Relaxed point defects in MgZrO3 (R3c)

Each is one defect in a periodic cell, named by the atoms that it adds and removes. Nearby atoms may have rearranged, and its site needn't be the most stable one. Unless it was free, the lattice is the bulk crystal's, which may come from another functional.

One interstitial S atom (Mg16O48SZr16, charge +4), loosely relaxed in r2SCAN:
81
Lattice="-5.288 -9.1591 0 -10.576 0 0 -5.288 -3.053 -9.491" pbc="T T T"
Zr -18.51 -10.688 -8.968
Zr -13.235 -10.586 -8.827
Zr -10.657 -6.172 -8.827
Zr -15.769 -6.145 -8.826
O -7.189 -6.093 -8.1
O -9.612 -4.47 -8.1
O -6.997 -3.184 -8.102
O -9.733 -10.873 -7.961
O -15.055 -10.838 -7.987
O -17.773 -9.045 -7.953
O -12.38 -8.969 -7.974
O -14.797 -7.696 -7.973
O -9.529 -7.622 -7.987
O -12.486 -6.237 -7.973
O -15.078 -4.443 -7.985
O -12.163 -2.992 -7.958
Mg -15.901 -9.181 -7.172
Mg -10.543 -9.184 -7.171
Mg -13.218 -4.54 -7.171
Mg -7.931 -4.582 -6.851
Zr -13.22 -7.633 -6.495
Zr -7.96 -7.558 -6.51
Zr -10.497 -3.072 -6.511
Zr -5.34 -3.113 -6.508
Mg -18.504 -10.684 -5.795
O -16.583 -10.561 -5.678
O -9.007 -9.087 -5.68
O -14.069 -3.254 -5.679
O -11.328 -10.555 -5.64
O -14.232 -9.179 -5.592
O -16.7 -7.815 -5.638
O -11.376 -7.738 -5.592
O -14.054 -5.983 -5.593
O -8.735 -5.938 -5.571
O -6.356 -4.597 -5.572
O -11.637 -4.532 -5.637
O -8.705 -3.208 -5.571
Mg -5.357 -6.15 -4.736
Mg -10.58 -6.028 -4.736
Mg -7.862 -1.565 -4.737
Zr -15.741 -9.186 -4.208
Zr -10.615 -9.042 -4.206
Zr -13.304 -4.674 -4.207
Zr -7.933 -4.58 -3.989
O -7.285 -9.443 -3.35
O -12.384 -9.322 -3.267
O -15.1 -7.514 -3.267
O -12.178 -6.065 -3.267
O -12.466 -2.713 -3.343
O -4.049 -1.587 -3.342
O -9.781 -7.491 -3.233
O -6.904 -6.154 -3.218
O -9.809 -4.684 -3.216
O -4.488 -4.725 -3.231
O -7.085 -2.904 -3.217
O -9.529 -1.525 -3.23
S -2.644 -1.527 -2.75
Mg -13.22 -7.634 -2.437
Mg -7.982 -7.643 -2.297
Mg -5.255 -3.09 -2.297
Mg -10.562 -3.007 -2.296
Zr -10.593 -6.066 -1.739
Zr -5.317 -6.141 -1.74
Zr -7.89 -1.534 -1.739
O -13.992 -9.02 -0.91
O -6.356 -7.66 -0.863
O -11.639 -7.607 -0.911
O -14.037 -6.275 -0.908
O -8.739 -6.246 -0.852
O -11.389 -4.411 -0.857
O -6.089 -4.446 -0.851
O -8.972 -3.051 -0.852
O -6.057 -1.674 -0.858
O -8.761 -8.957 -0.805
O -3.729 -3.111 -0.804
O -11.308 -1.678 -0.803
Zr -2.647 -1.528 -0.183
Mg -15.792 -9.147 -0.028
Mg -10.626 -9.1 -0.03
Mg -13.247 -4.653 -0.028
Mg -7.933 -4.581 -0.026

One interstitial S atom (Mg16O48SZr16, charge +6), loosely relaxed in r2SCAN:
81
Lattice="-5.288 -9.1591 0 -10.576 0 0 -5.288 -3.053 -9.491" pbc="T T T"
Mg -13.197 -7.62 -9.488
Mg -7.961 -7.623 -9.486
Mg -10.575 -3.087 -9.488
Zr -13.306 -10.651 -8.893
Zr -18.435 -10.634 -8.895
Zr -15.857 -6.201 -8.895
Zr -10.577 -6.109 -8.689
O -9.812 -10.726 -8.091
O -14.96 -4.459 -8.096
O -6.961 -3.138 -8.091
O -15.107 -10.849 -7.99
O -17.706 -8.977 -7.99
O -14.784 -7.662 -7.992
O -12.426 -9.136 -7.876
O -9.451 -7.576 -7.921
O -12.411 -6.352 -7.921
O -7.031 -6.197 -7.875
O -9.871 -4.399 -7.922
O -12.275 -2.995 -7.875
Mg -10.529 -9.047 -7.188
Mg -13.147 -4.683 -7.189
Mg -8.058 -4.599 -7.189
Mg -15.866 -9.162 -7.118
Zr -5.29 -3.055 -7.041
Zr -13.285 -7.667 -6.455
Zr -7.876 -7.677 -6.455
Zr -10.571 -2.986 -6.455
O -16.669 -10.507 -5.593
O -14.3 -9.186 -5.592
O -9.035 -9.182 -5.595
O -11.386 -7.881 -5.591
O -16.629 -7.794 -5.592
O -14.01 -5.909 -5.595
O -8.64 -5.925 -5.591
O -11.706 -4.523 -5.59
O -8.688 -3.237 -5.593
O -6.006 -4.247 -5.315
O -3.901 -3.083 -5.316
O -5.962 -1.844 -5.314
Mg -18.471 -10.651 -4.76
Mg -13.273 -10.675 -4.759
Mg -15.851 -6.162 -4.759
Mg -10.577 -6.109 -4.775
S -5.29 -3.058 -4.345
Zr -15.866 -9.162 -4.094
Zr -10.576 -9.025 -4.091
Zr -13.101 -4.653 -4.091
Zr -8.054 -4.652 -4.092
O -4.608 -4.275 -3.388
O -6.683 -3.038 -3.387
O -4.573 -1.858 -3.388
O -12.398 -9.367 -3.26
O -7.205 -9.359 -3.267
O -15.078 -7.407 -3.265
O -9.755 -7.44 -3.252
O -12.14 -6.157 -3.253
O -6.846 -6.059 -3.261
O -9.836 -4.732 -3.251
O -12.485 -2.904 -3.262
O -9.449 -1.563 -3.265
Mg -7.934 -7.657 -2.404
Mg -13.238 -7.626 -2.404
Mg -10.56 -3.047 -2.405
Mg -5.29 -3.057 -1.885
Zr -5.356 -6.163 -1.687
Zr -10.578 -6.109 -1.689
Zr -2.57 -1.56 -1.689
Zr -7.947 -1.446 -1.687
O -8.773 -9.057 -0.945
O -14.017 -8.964 -0.919
O -11.631 -7.651 -0.87
O -6.386 -7.66 -0.92
O -8.716 -6.252 -0.869
O -14.033 -6.199 -0.945
O -11.387 -4.427 -0.869
O -8.928 -3.073 -0.944
O -11.333 -1.705 -0.921
O -6.034 -4.488 -0.751
O -3.679 -2.986 -0.752
O -6.157 -1.698 -0.751
Mg -15.866 -9.164 -0.338

One interstitial S atom (Mg16O48SZr16, charge -1, atomic moments summing to 0.8 μB), loosely relaxed in r2SCAN:
81
Lattice="-5.288 -9.1591 0 -10.576 0 0 -5.288 -3.053 -9.491" pbc="T T T"
Mg -15.874 -12.171 -9.481
Mg -10.605 -12.164 -9.45
Zr -13.209 -10.67 -8.86
Zr -15.923 -6.115 -8.872
Zr -18.538 -10.703 -8.783
Zr -10.593 -6.079 -8.782
O -7.197 -6.266 -8.069
O -15.058 -10.816 -7.993
O -17.719 -9.033 -7.998
O -12.426 -8.993 -8.002
O -9.574 -7.653 -8.028
O -14.843 -7.619 -7.991
O -12.457 -6.247 -8.005
O -15.099 -4.477 -7.973
O -9.784 -4.406 -7.979
O -12.125 -3.076 -8.009
O -6.88 -3.015 -7.991
O -9.798 -10.889 -7.908
Mg -13.216 -4.571 -7.157
Mg -7.95 -4.563 -7.188
Mg -15.88 -9.162 -7.142
Mg -10.591 -9.202 -7.128
Zr -7.977 -7.628 -6.571
Zr -13.214 -7.645 -6.505
Zr -10.577 -3.039 -6.479
Zr -5.248 -3.102 -6.411
O -6.462 -4.716 -5.839
O -13.85 -3.136 -5.785
O -16.703 -7.831 -5.693
O -11.369 -7.785 -5.66
O -13.974 -5.964 -5.662
O -8.756 -5.985 -5.65
O -11.38 -10.575 -5.586
O -16.643 -10.519 -5.622
O -14.269 -9.141 -5.616
O -9.002 -9.143 -5.641
O -11.548 -4.608 -5.634
O -8.739 -3.182 -5.619
Mg -15.88 -6.225 -4.996
Mg -7.93 -10.655 -4.778
Mg -10.538 -6.126 -4.756
Mg -7.956 -1.521 -4.724
Zr -15.887 -9.134 -4.123
Zr -10.615 -9.116 -4.122
Zr -13.105 -4.585 -4.145
Zr -7.908 -4.582 -4.143
S -4.967 -4.161 -3.857
O -7.133 -9.263 -3.255
O -15.085 -7.412 -3.331
O -12.074 -6.187 -3.325
O -9.751 -4.72 -3.269
O -12.406 -2.839 -3.296
O -12.448 -9.285 -3.223
O -9.765 -7.492 -3.244
O -6.977 -6.15 -3.245
O -7.309 -2.844 -3.196
O -9.598 -1.474 -3.229
O -4.249 -1.38 -3.187
Mg -7.947 -7.627 -2.357
Mg -10.581 -3.06 -2.403
Mg -13.252 -7.585 -2.346
O -14.108 -4.89 -2.339
Mg -5.406 -2.73 -2.164
Zr -10.579 -6.113 -1.759
Zr -5.3 -6.024 -1.827
Zr -2.621 -1.48 -1.753
Zr -8.043 -1.493 -1.706
O -8.719 -8.977 -0.868
O -11.654 -7.593 -0.865
O -6.336 -7.569 -0.871
O -8.753 -6.229 -0.865
O -11.42 -4.432 -0.941
O -6.08 -4.363 -0.873
O -9.039 -3.062 -0.872
O -11.376 -1.645 -0.868
O -14.07 -9.028 -0.829
O -3.769 -2.834 -0.783
O -6.206 -1.594 -0.788
O -14.172 -6.46 -0.686
Mg -2.778 -4.603 -0.261
Mg -7.942 -4.558 -0.023

One interstitial S atom (Mg16O48SZr16, charge +1, atomic moments summing to 0.8 μB), loosely relaxed in r2SCAN:
81
Lattice="-5.288 -9.1591 0 -10.576 0 0 -5.288 -3.053 -9.491" pbc="T T T"
Mg -7.97 -7.603 -9.458
Mg -15.907 -12.147 -9.332
Zr -18.532 -10.646 -9.007
Zr -13.255 -10.614 -8.757
Zr -15.868 -6.147 -8.836
Zr -10.623 -6.085 -8.764
O -15.119 -4.439 -8.051
O -14.842 -7.67 -7.979
O -9.541 -7.601 -7.952
O -12.502 -6.274 -8.024
O -7.153 -6.247 -7.977
O -6.904 -3.064 -8.008
O -15.052 -10.849 -7.885
O -17.79 -9.081 -7.881
O -12.389 -8.981 -7.944
O -9.805 -4.392 -7.94
O -9.638 -10.808 -7.82
O -12.242 -2.886 -7.829
Mg -13.251 -4.581 -7.238
Mg -15.872 -9.175 -7.093
Mg -10.563 -9.133 -7.07
Mg -7.977 -4.566 -7.074
Zr -13.211 -7.666 -6.468
Zr -7.943 -7.554 -6.451
Zr -5.375 -3.105 -6.495
Zr -10.59 -3.108 -6.311
Mg -18.558 -10.699 -6.125
O -11.663 -4.788 -5.799
O -14.073 -3.356 -5.785
O -16.622 -10.465 -5.696
O -11.333 -10.582 -5.559
O -14.259 -9.134 -5.575
O -9.002 -9.094 -5.615
O -16.705 -7.778 -5.567
O -11.394 -7.803 -5.586
O -14.099 -6.024 -5.607
O -8.749 -5.916 -5.59
O -6.372 -4.62 -5.603
O -8.717 -3.181 -5.553
Mg -13.207 -10.643 -4.701
Mg -10.567 -6.15 -4.738
Mg -5.344 -6.137 -4.706
Zr -13.271 -4.743 -4.262
Zr -15.912 -9.163 -4.079
Zr -10.523 -9.175 -4.063
Zr -7.914 -4.553 -4.056
O -11.709 -3.156 -3.877
S -13 -2.184 -3.653
O -12.169 -6.113 -3.264
O -12.398 -9.304 -3.224
O -15.092 -7.482 -3.236
O -9.773 -7.469 -3.226
O -6.879 -6.086 -3.196
O -9.719 -4.764 -3.188
O -4.468 -4.714 -3.242
O -7.112 -2.9 -3.178
O -9.504 -1.484 -3.222
O -7.016 -9.202 -2.91
O -4.358 -1.373 -2.889
Mg -13.233 -7.641 -2.46
Mg -7.962 -7.553 -2.287
Mg -10.461 -3.05 -2.309
Mg -5.261 -3.07 -2.288
Zr -10.571 -6.093 -1.726
Zr -5.31 -6.097 -1.715
Zr -7.896 -1.509 -1.719
Zr -2.745 -1.37 -1.34
O -14.052 -8.993 -0.885
O -11.624 -7.625 -0.864
O -14.015 -6.204 -0.89
O -11.41 -4.431 -0.882
O -8.984 -3.032 -0.858
O -11.393 -1.723 -0.857
O -8.826 -8.829 -0.75
O -6.322 -7.573 -0.762
O -8.742 -6.205 -0.817
O -6.066 -4.412 -0.845
O -3.728 -3.029 -0.767
O -6.147 -1.622 -0.712
Mg -7.925 -4.546 0
Mg -10.597 -0.032 -0.026

One interstitial S atom (Mg16O48SZr16, charge +3, atomic moments summing to 0.8 μB), loosely relaxed in r2SCAN:
81
Lattice="-5.288 -9.1591 0 -10.576 0 0 -5.288 -3.053 -9.491" pbc="T T T"
Zr -18.51 -10.685 -8.937
Zr -13.241 -10.586 -8.832
Zr -10.652 -6.172 -8.832
Zr -15.77 -6.143 -8.832
O -7.201 -6.089 -8.132
O -9.605 -4.461 -8.132
O -6.997 -3.193 -8.136
O -9.749 -10.868 -7.967
O -15.065 -10.837 -7.979
O -17.755 -9.027 -7.964
O -12.383 -8.97 -7.986
O -14.792 -7.691 -7.99
O -9.524 -7.626 -7.98
O -12.478 -6.24 -7.984
O -15.076 -4.437 -7.984
O -12.157 -3.011 -7.968
Mg -10.554 -9.176 -7.159
Mg -13.219 -4.555 -7.161
Mg -15.884 -9.17 -7.15
Mg -7.933 -4.582 -6.894
Zr -13.222 -7.64 -6.494
Zr -7.952 -7.579 -6.501
Zr -10.518 -3.064 -6.502
Zr -5.325 -3.102 -6.504
O -11.359 -10.55 -5.667
O -9.004 -9.093 -5.658
O -16.671 -7.786 -5.676
O -11.628 -4.562 -5.662
O -14.065 -3.255 -5.663
Mg -18.505 -10.686 -5.591
O -16.588 -10.561 -5.65
O -14.235 -9.18 -5.622
O -11.374 -7.748 -5.61
O -14.057 -5.982 -5.622
O -8.731 -5.942 -5.591
O -6.359 -4.591 -5.593
O -8.711 -3.212 -5.592
Mg -10.573 -6.054 -4.74
Mg -5.346 -6.132 -4.742
Mg -7.891 -1.558 -4.744
Zr -15.751 -9.157 -4.165
Zr -10.632 -9.062 -4.177
Zr -13.292 -4.696 -4.181
Zr -7.936 -4.578 -4.005
O -12.414 -9.313 -3.266
O -7.078 -9.195 -3.256
O -15.064 -7.481 -3.268
O -12.169 -6.101 -3.267
O -4.282 -1.586 -3.288
O -9.78 -7.497 -3.236
O -6.893 -6.125 -3.22
O -9.801 -4.703 -3.221
O -4.494 -4.724 -3.238
O -12.428 -2.954 -3.248
O -7.108 -2.906 -3.22
O -9.531 -1.53 -3.237
S -2.655 -1.537 -2.963
Mg -13.216 -7.635 -2.403
Mg -7.96 -7.636 -2.303
Mg -5.275 -3.09 -2.295
Mg -10.571 -3.023 -2.299
Zr -10.586 -6.082 -1.736
Zr -5.304 -6.131 -1.736
Zr -7.909 -1.533 -1.737
O -13.994 -9.015 -0.896
O -11.639 -7.61 -0.895
O -14.031 -6.272 -0.891
O -8.735 -6.242 -0.857
O -6.089 -4.445 -0.855
O -8.971 -3.055 -0.855
O -8.767 -8.942 -0.812
O -6.341 -7.625 -0.829
O -11.371 -4.433 -0.839
O -3.737 -3.114 -0.811
O -11.299 -1.682 -0.814
O -6.085 -1.679 -0.841
Zr -2.646 -1.522 -0.288
Mg -15.8 -9.143 -0.033
Mg -10.627 -9.112 -0.031
Mg -13.238 -4.644 -0.031
Mg -7.931 -4.58 -0.023

One interstitial S atom (Mg16O48SZr16, charge +5, atomic moments summing to 0.8 μB), loosely relaxed in r2SCAN:
81
Lattice="-5.288 -9.1591 0 -10.576 0 0 -5.288 -3.053 -9.491" pbc="T T T"
Zr -18.509 -10.687 -8.988
Zr -13.224 -10.571 -8.827
Zr -15.765 -6.17 -8.826
Zr -10.678 -6.165 -8.826
O -7.181 -6.084 -8.084
O -9.611 -4.481 -8.083
O -7.008 -3.178 -8.083
O -15.049 -10.854 -8.002
O -9.722 -10.874 -7.955
O -17.776 -9.047 -7.953
O -12.376 -8.962 -7.976
O -14.794 -7.704 -7.975
O -9.518 -7.608 -8.004
O -12.495 -6.234 -7.976
O -15.097 -4.441 -8.006
O -12.167 -2.982 -7.952
Mg -15.905 -9.193 -7.18
Mg -10.531 -9.181 -7.181
Mg -13.227 -4.53 -7.181
Mg -7.934 -4.582 -6.81
Zr -13.22 -7.634 -6.49
Zr -7.955 -7.556 -6.504
Zr -10.498 -3.073 -6.503
Zr -5.347 -3.112 -6.504
Mg -18.507 -10.687 -5.912
O -16.593 -10.562 -5.669
O -8.999 -9.091 -5.671
O -14.071 -3.249 -5.671
O -11.322 -10.549 -5.637
O -14.224 -9.191 -5.603
O -16.697 -7.824 -5.635
O -11.369 -7.727 -5.604
O -14.069 -5.986 -5.605
O -8.73 -5.944 -5.556
O -6.356 -4.589 -5.558
O -11.646 -4.53 -5.636
O -8.715 -3.211 -5.555
Mg -5.371 -6.153 -4.737
Mg -10.575 -6.016 -4.737
Mg -7.853 -1.576 -4.735
Zr -15.717 -9.186 -4.218
Zr -10.627 -9.022 -4.217
Zr -13.316 -4.698 -4.219
Zr -7.932 -4.581 -3.975
O -7.28 -9.449 -3.3
O -12.388 -9.321 -3.272
O -15.096 -7.511 -3.273
O -12.176 -6.074 -3.274
O -12.47 -2.715 -3.308
O -4.041 -1.587 -3.301
O -9.776 -7.493 -3.227
O -6.899 -6.153 -3.211
O -9.81 -4.691 -3.211
O -4.488 -4.721 -3.226
O -7.091 -2.901 -3.209
O -9.533 -1.526 -3.223
S -2.64 -1.533 -2.779
Mg -13.221 -7.635 -2.44
Mg -7.98 -7.624 -2.294
Mg -5.276 -3.102 -2.294
Mg -10.54 -3.02 -2.295
Zr -10.6 -6.071 -1.743
Zr -5.309 -6.144 -1.743
Zr -7.891 -1.525 -1.741
O -14 -9.015 -0.917
O -6.363 -7.655 -0.857
O -11.636 -7.616 -0.917
O -14.029 -6.269 -0.915
O -11.383 -4.403 -0.857
O -6.053 -1.681 -0.856
O -8.755 -9.009 -0.841
O -8.743 -6.258 -0.846
O -6.076 -4.442 -0.847
O -3.685 -3.079 -0.84
O -8.982 -3.041 -0.845
O -11.358 -1.651 -0.843
Zr -2.647 -1.524 -0.088
Mg -15.793 -9.133 -0.032
Mg -10.632 -9.107 -0.031
Mg -13.237 -4.655 -0.032
Mg -7.932 -4.581 -0.041

One interstitial F atom (FMg16O48Zr16, charge +3), loosely relaxed in r2SCAN:
81
Lattice="-5.288 -9.1591 0 -10.576 0 0 -5.288 -3.053 -9.491" pbc="T T T"
Mg -10.619 -12.197 -9.487
Mg -10.658 -3.054 -9.447
Zr -18.553 -10.657 -8.808
Zr -13.224 -10.622 -8.846
Zr -15.911 -6.088 -8.812
Zr -10.605 -6.09 -8.818
O -15.093 -10.745 -7.955
O -17.728 -8.983 -7.996
O -12.446 -8.961 -7.981
O -14.833 -7.581 -7.965
O -9.556 -7.606 -7.965
O -7.171 -6.234 -7.994
O -15.131 -4.396 -7.992
O -9.822 -4.387 -7.97
O -6.906 -2.993 -7.98
O -9.807 -10.8 -7.938
O -12.43 -6.183 -7.903
O -12.178 -3.013 -7.912
Mg -7.955 -4.559 -7.179
Mg -13.316 -4.522 -7.223
Mg -15.905 -9.073 -7.095
Mg -10.597 -9.118 -7.083
Zr -13.241 -7.655 -6.481
Zr -7.953 -7.623 -6.492
Zr -5.289 -2.992 -6.482
Zr -10.46 -2.886 -6.527
O -8.626 -3.158 -5.681
O -11.377 -10.535 -5.562
O -14.317 -9.144 -5.598
O -9.029 -9.102 -5.578
O -16.694 -7.796 -5.604
O -11.424 -7.816 -5.592
O -13.995 -5.929 -5.573
O -8.699 -5.937 -5.61
O -6.27 -4.602 -5.626
O -13.979 -3.225 -5.575
O -16.713 -10.552 -5.55
O -11.406 -4.634 -5.408
Mg -8 -10.619 -4.751
Mg -10.47 -6.329 -4.766
Mg -13.246 -10.641 -4.716
Mg -15.892 -6.184 -4.739
O -10.791 -3.819 -4.306
Zr -7.74 -4.527 -4.228
Zr -10.627 -9.188 -4.057
Zr -15.91 -9.149 -4.069
Zr -13.398 -4.684 -4.087
O -9.893 -4.586 -3.501
O -12.473 -9.281 -3.215
O -7.182 -9.332 -3.189
O -15.12 -7.452 -3.232
O -9.838 -7.439 -3.214
O -12.206 -6.06 -3.194
O -6.914 -6.076 -3.235
O -4.562 -4.702 -3.205
O -7.155 -2.88 -3.228
O -9.581 -1.52 -3.216
O -4.248 -1.517 -3.207
F -12.591 -2.877 -3.114
Mg -7.98 -7.571 -2.388
Mg -13.3 -7.629 -2.344
Mg -5.326 -3.021 -2.307
Mg -10.629 -2.906 -2.194
Zr -5.341 -6.089 -1.675
Zr -7.958 -1.494 -1.708
Zr -10.689 -6.164 -1.648
Zr -2.775 -1.382 -1.605
O -6.404 -7.618 -0.86
O -14.06 -6.239 -0.851
O -8.79 -6.177 -0.907
O -11.394 -4.391 -0.921
O -9.039 -3.012 -0.859
O -14.047 -8.995 -0.829
O -8.843 -8.912 -0.819
O -11.677 -7.639 -0.818
O -6.116 -4.404 -0.836
O -3.73 -3.008 -0.849
O -6.128 -1.654 -0.842
O -11.469 -1.64 -0.848
Mg -7.98 -4.529 -0.014
Mg -2.681 -4.545 -0.01

One interstitial F atom (FMg16O48Zr16, atomic moments summing to 0.9 μB), loosely relaxed in r2SCAN:
81
Lattice="-5.288 -9.1591 0 -10.576 0 0 -5.288 -3.053 -9.491" pbc="T T T"
Mg -15.851 -12.193 -9.466
Mg -7.939 -7.594 -9.435
Mg -5.289 -3.073 -9.445
Zr -18.506 -10.655 -8.801
Zr -13.199 -10.637 -8.832
Zr -10.557 -6.089 -8.802
Zr -15.902 -6.16 -8.672
O -14.657 -7.704 -8.12
O -7.299 -6.143 -8.091
O -15.051 -10.809 -7.968
O -17.723 -8.984 -7.961
O -12.393 -6.212 -7.95
O -9.768 -10.823 -7.948
O -12.36 -9.022 -7.945
O -9.539 -7.603 -7.937
O -15.088 -4.449 -7.902
O -9.826 -4.373 -7.945
O -12.186 -3.012 -7.927
O -6.879 -3.008 -7.948
Mg -15.812 -9.124 -7.182
Mg -7.974 -4.52 -7.151
Mg -10.526 -9.122 -7.056
Mg -13.22 -4.562 -7.068
Zr -13.2 -7.615 -6.492
Zr -10.628 -2.979 -6.453
Zr -7.858 -7.545 -6.443
O -16.289 -7.265 -6.447
Zr -5.291 -3.012 -6.433
O -11.372 -10.512 -5.566
O -16.674 -10.412 -5.605
O -14.31 -9.077 -5.556
O -8.981 -9.111 -5.583
O -11.391 -7.752 -5.574
O -13.926 -5.923 -5.591
O -8.76 -5.85 -5.617
O -14.028 -3.166 -5.553
O -8.757 -3.076 -5.574
O -11.615 -4.499 -5.549
O -6.368 -4.523 -5.542
Mg -15.802 -6.081 -4.85
Mg -13.215 -10.566 -4.687
Mg -7.942 -10.634 -4.673
O -6.729 -7.625 -4.687
Mg -10.59 -6.082 -4.722
Zr -8.043 -4.408 -4.176
Zr -10.551 -9.132 -4.075
Zr -13.224 -4.552 -4.05
Zr -15.878 -9.134 -4.03
O -12.415 -9.279 -3.21
O -9.758 -7.456 -3.217
O -15.074 -7.427 -3.195
O -12.164 -6.075 -3.195
O -9.785 -4.68 -3.19
O -4.55 -4.748 -3.239
O -12.424 -2.929 -3.159
O -7.165 -2.866 -3.201
O -9.548 -1.486 -3.164
O -4.244 -1.501 -3.196
O -7.105 -9.428 -3.083
F -7.054 -5.896 -2.955
Mg -13.193 -7.624 -2.35
Mg -7.933 -7.7 -2.348
Mg -5.309 -3.032 -2.343
Mg -10.58 -3.018 -2.241
Zr -10.564 -6.083 -1.691
Zr -7.941 -1.5 -1.663
Zr -5.195 -6.075 -1.641
Zr -2.634 -1.559 -1.628
O -6.316 -7.606 -0.879
O -8.714 -6.265 -0.861
O -3.746 -3.091 -0.876
O -14.019 -8.971 -0.827
O -8.714 -9.017 -0.816
O -11.621 -7.609 -0.829
O -13.983 -6.209 -0.816
O -11.35 -4.443 -0.775
O -6.075 -4.425 -0.837
O -8.994 -2.992 -0.802
O -11.381 -1.703 -0.756
O -6.094 -1.649 -0.827
Mg -7.918 -4.543 -0.036

One interstitial F atom (FMg16O48Zr16, charge +2, atomic moments summing to 0.9 μB), loosely relaxed in r2SCAN:
81
Lattice="-5.288 -9.1591 0 -10.576 0 0 -5.288 -3.053 -9.491" pbc="T T T"
Mg -10.65 -3.029 -9.377
Zr -18.551 -10.659 -8.808
Zr -13.263 -10.636 -8.81
Zr -15.886 -6.085 -8.789
Zr -10.618 -6.092 -8.826
O -9.816 -10.796 -7.958
O -17.734 -8.988 -7.982
O -12.453 -8.976 -7.98
O -14.866 -7.626 -7.971
O -9.558 -7.607 -7.976
O -12.479 -6.233 -7.992
O -7.164 -6.234 -7.996
O -15.09 -4.401 -7.986
O -9.823 -4.415 -7.965
O -6.902 -3.005 -7.997
O -15.088 -10.824 -7.904
O -12.185 -2.991 -7.927
Mg -13.237 -4.54 -7.18
Mg -7.958 -4.549 -7.193
Mg -15.912 -9.161 -7.078
Mg -10.605 -9.119 -7.093
Zr -13.258 -7.653 -6.498
Zr -7.965 -7.606 -6.49
Zr -5.285 -2.99 -6.494
Zr -10.539 -3.055 -6.387
O -11.682 -4.695 -5.7
O -6.264 -4.613 -5.651
O -8.62 -3.165 -5.677
O -11.377 -10.526 -5.575
O -14.317 -9.135 -5.588
O -9.026 -9.101 -5.59
O -16.712 -7.806 -5.593
O -11.43 -7.801 -5.612
O -14.063 -5.967 -5.591
O -8.728 -5.916 -5.625
O -14.023 -3.18 -5.577
O -16.699 -10.59 -5.516
Mg -10.577 -6.197 -4.819
Mg -13.241 -10.638 -4.725
Mg -8.011 -10.612 -4.741
Mg -15.878 -6.179 -4.729
Zr -13.325 -4.683 -4.18
Zr -7.72 -4.53 -4.243
Zr -15.913 -9.142 -4.069
Zr -10.623 -9.134 -4.075
O -10.567 -3.751 -3.978
O -9.756 -4.71 -3.376
O -12.459 -9.273 -3.215
O -7.185 -9.322 -3.182
O -15.113 -7.464 -3.223
O -9.828 -7.411 -3.239
O -12.176 -6.058 -3.227
O -6.897 -6.076 -3.246
O -4.511 -4.714 -3.233
F -12.639 -2.852 -3.156
O -7.149 -2.879 -3.232
O -9.559 -1.475 -3.187
O -4.269 -1.476 -3.201
Mg -7.972 -7.555 -2.372
Mg -13.284 -7.617 -2.349
Mg -5.299 -3.031 -2.341
Mg -10.654 -2.852 -2.166
Zr -10.67 -6.148 -1.656
Zr -5.319 -6.088 -1.688
Zr -7.936 -1.485 -1.701
Zr -2.796 -1.372 -1.609
O -6.403 -7.598 -0.862
O -14.041 -6.232 -0.859
O -8.791 -6.189 -0.884
O -11.392 -4.378 -0.924
O -6.111 -4.402 -0.868
O -9.043 -2.999 -0.859
O -3.732 -3.006 -0.853
O -14.045 -8.99 -0.836
O -8.852 -8.904 -0.816
O -11.671 -7.627 -0.822
O -11.493 -1.625 -0.83
O -6.111 -1.638 -0.834
Mg -5.336 -9.126 0
Mg -7.971 -4.536 -0.026
Mg -2.673 -4.539 -0.013
